Relaxed crystal structures

Rh3BiH (Pm-3m), relaxed in r2SCAN:
{"group": "Pm-3m", "cell": {"a": 4.041}, "sites": [["Rh", "3c", 0, 0.5, 0.5], ["Bi", "1a", 0, 0, 0], ["H", "1b", 0.5, 0.5, 0.5]]}

Mg2RhH6 (Fm-3m), relaxed in r2SCAN:
{"group": "Fm-3m", "cell": {"a": 6.585}, "sites": [["Mg", "8c", 0.25, 0.25, 0.25], ["Rh", "4a", 0, 0, 0], ["H", "24e", 0.2572, 0, 0]]}

Ca2RhH6 (Fm-3m), relaxed in r2SCAN:
{"group": "Fm-3m", "cell": {"a": 7.186}, "sites": [["Ca", "8c", 0.25, 0.25, 0.25], ["Rh", "4a", 0, 0, 0], ["H", "24e", 0.2366, 0, 0]]}

Li4RhH4 (I4/m), relaxed in r2SCAN:
{"group": "I4/m", "cell": {"a": 6.25, "c": 4.073}, "sites": [["Rh", "2a", 0, 0, 0], ["Li", "8h", 0.3853, 0.2202, 0], ["H", "8h", 0.065, 0.2642, 0]]}

Sr2RhH6 (Fm-3m), relaxed in r2SCAN:
{"group": "Fm-3m", "cell": {"a": 7.593}, "sites": [["Sr", "8c", 0.25, 0.25, 0.25], ["Rh", "4a", 0, 0, 0], ["H", "24e", 0.2247, 0, 0]]}

Li3RhH4 (I4/mmm), relaxed in r2SCAN:
{"group": "I4/mmm", "cell": {"a": 3.879, "c": 8.081}, "sites": [["Rh", "2a", 0, 0, 0], ["Li", "2b", 0, 0, 0.5], ["Li", "4d", 0, 0.5, 0.25], ["H", "4c", 0, 0.5, 0], ["H", "4e", 0, 0, 0.2101]]}

BaRhH3 (Pm-3m), relaxed in PBEsol:
{"group": "Pm-3m", "cell": {"a": 3.865}, "sites": [["Ba", "1a", 0, 0, 0], ["Rh", "1b", 0.5, 0.5, 0.5], ["H", "3c", 0, 0.5, 0.5]]}

Yb2RhH6 (Fm-3m), relaxed in r2SCAN:
{"group": "Fm-3m", "cell": {"a": 7.122}, "sites": [["Yb", "8c", 0.25, 0.25, 0.25], ["Rh", "4a", 0, 0, 0], ["H", "24e", 0.2413, 0, 0]]}

Ca2RhH6 (I4/mmm), relaxed in r2SCAN:
{"group": "I4/mmm", "cell": {"a": 3.573, "c": 13.69}, "sites": [["Rh", "2a", 0, 0, 0], ["Ca", "4e", 0, 0, 0.3493], ["H", "4c", 0, 0.5, 0], ["H", "4d", 0, 0.5, 0.25], ["H", "4e", 0, 0, 0.1214]]}

Rh3H8 (Pm-3m), relaxed in PBEsol:
{"group": "Pm-3m", "cell": {"a": 4.165}, "sites": [["Rh", "3c", 0, 0.5, 0.5], ["H", "8g", 0.2461, 0.2461, 0.2461]]}

RhH2 (Fm-3m), relaxed in PBEsol:
{"group": "Fm-3m", "cell": {"a": 4.306}, "sites": [["Rh", "4a", 0, 0, 0], ["H", "8c", 0.25, 0.25, 0.25]]}

LiRh3H8 (Pm-3m), relaxed in PBEsol:
{"group": "Pm-3m", "cell": {"a": 4.302}, "sites": [["Li", "1a", 0, 0, 0], ["Rh", "3c", 0, 0.5, 0.5], ["H", "8g", 0.2669, 0.2669, 0.2669]]}

RuRh2H8 (P4/mmm), relaxed in r2SCAN:
{"group": "P4/mmm", "cell": {"a": 4.219, "c": 4.097}, "sites": [["Ru", "1c", 0.5, 0.5, 0], ["Rh", "2e", 0, 0.5, 0.5], ["H", "8r", 0.2497, 0.2497, 0.2445]]}

CoRh2H8 (P4/mmm), relaxed in r2SCAN:
{"group": "P4/mmm", "cell": {"a": 4.136, "c": 4.037}, "sites": [["Co", "1c", 0.5, 0.5, 0], ["Rh", "2e", 0, 0.5, 0.5], ["H", "8r", 0.2542, 0.2542, 0.2405]]}

Li2RhH3 (Immm), relaxed in PBEsol:
{"group": "Immm", "cell": {"a": 2.853, "b": 8.482, "c": 3.788}, "sites": [["Rh", "2a", 0, 0, 0], ["Li", "4g", 0, 0.3391, 0], ["H", "2c", 0.5, 0.5, 0], ["H", "4h", 0, 0.3699, 0.5]]}

Li3RhH4 (Pmmm), relaxed in r2SCAN:
{"group": "Pmmm", "cell": {"a": 2.849, "b": 5.682, "c": 3.882}, "sites": [["Rh", "1a", 0, 0, 0], ["Li", "2p", 0.5, 0.238, 0.5], ["Li", "1e", 0, 0.5, 0], ["H", "1c", 0, 0, 0.5], ["H", "2o", 0.5, 0.1978, 0], ["H", "1g", 0, 0.5, 0.5]]}

Rh3H8 (Pm-3m), relaxed in r2SCAN:
{"group": "Pm-3m", "cell": {"a": 4.198}, "sites": [["Rh", "3c", 0, 0.5, 0.5], ["H", "8g", 0.2514, 0.2514, 0.2514]]}

Rh3H8 (I4/mmm), relaxed in r2SCAN:
{"group": "I4/mmm", "cell": {"a": 4.143, "c": 8.546}, "sites": [["Rh", "2b", 0, 0, 0.5], ["Rh", "4d", 0, 0.5, 0.25], ["H", "16m", 0.2474, 0.2474, 0.1253]]}

Rh3H8 (I4/mmm), relaxed in r2SCAN:
{"group": "I4/mmm", "cell": {"a": 4.152, "c": 17.077}, "sites": [["Rh", "4c", 0, 0.5, 0], ["Rh", "4d", 0, 0.5, 0.25], ["Rh", "4e", 0, 0, 0.376], ["H", "16m", 0.2507, 0.2507, 0.0622], ["H", "16m", 0.2483, 0.2483, 0.1876]]}
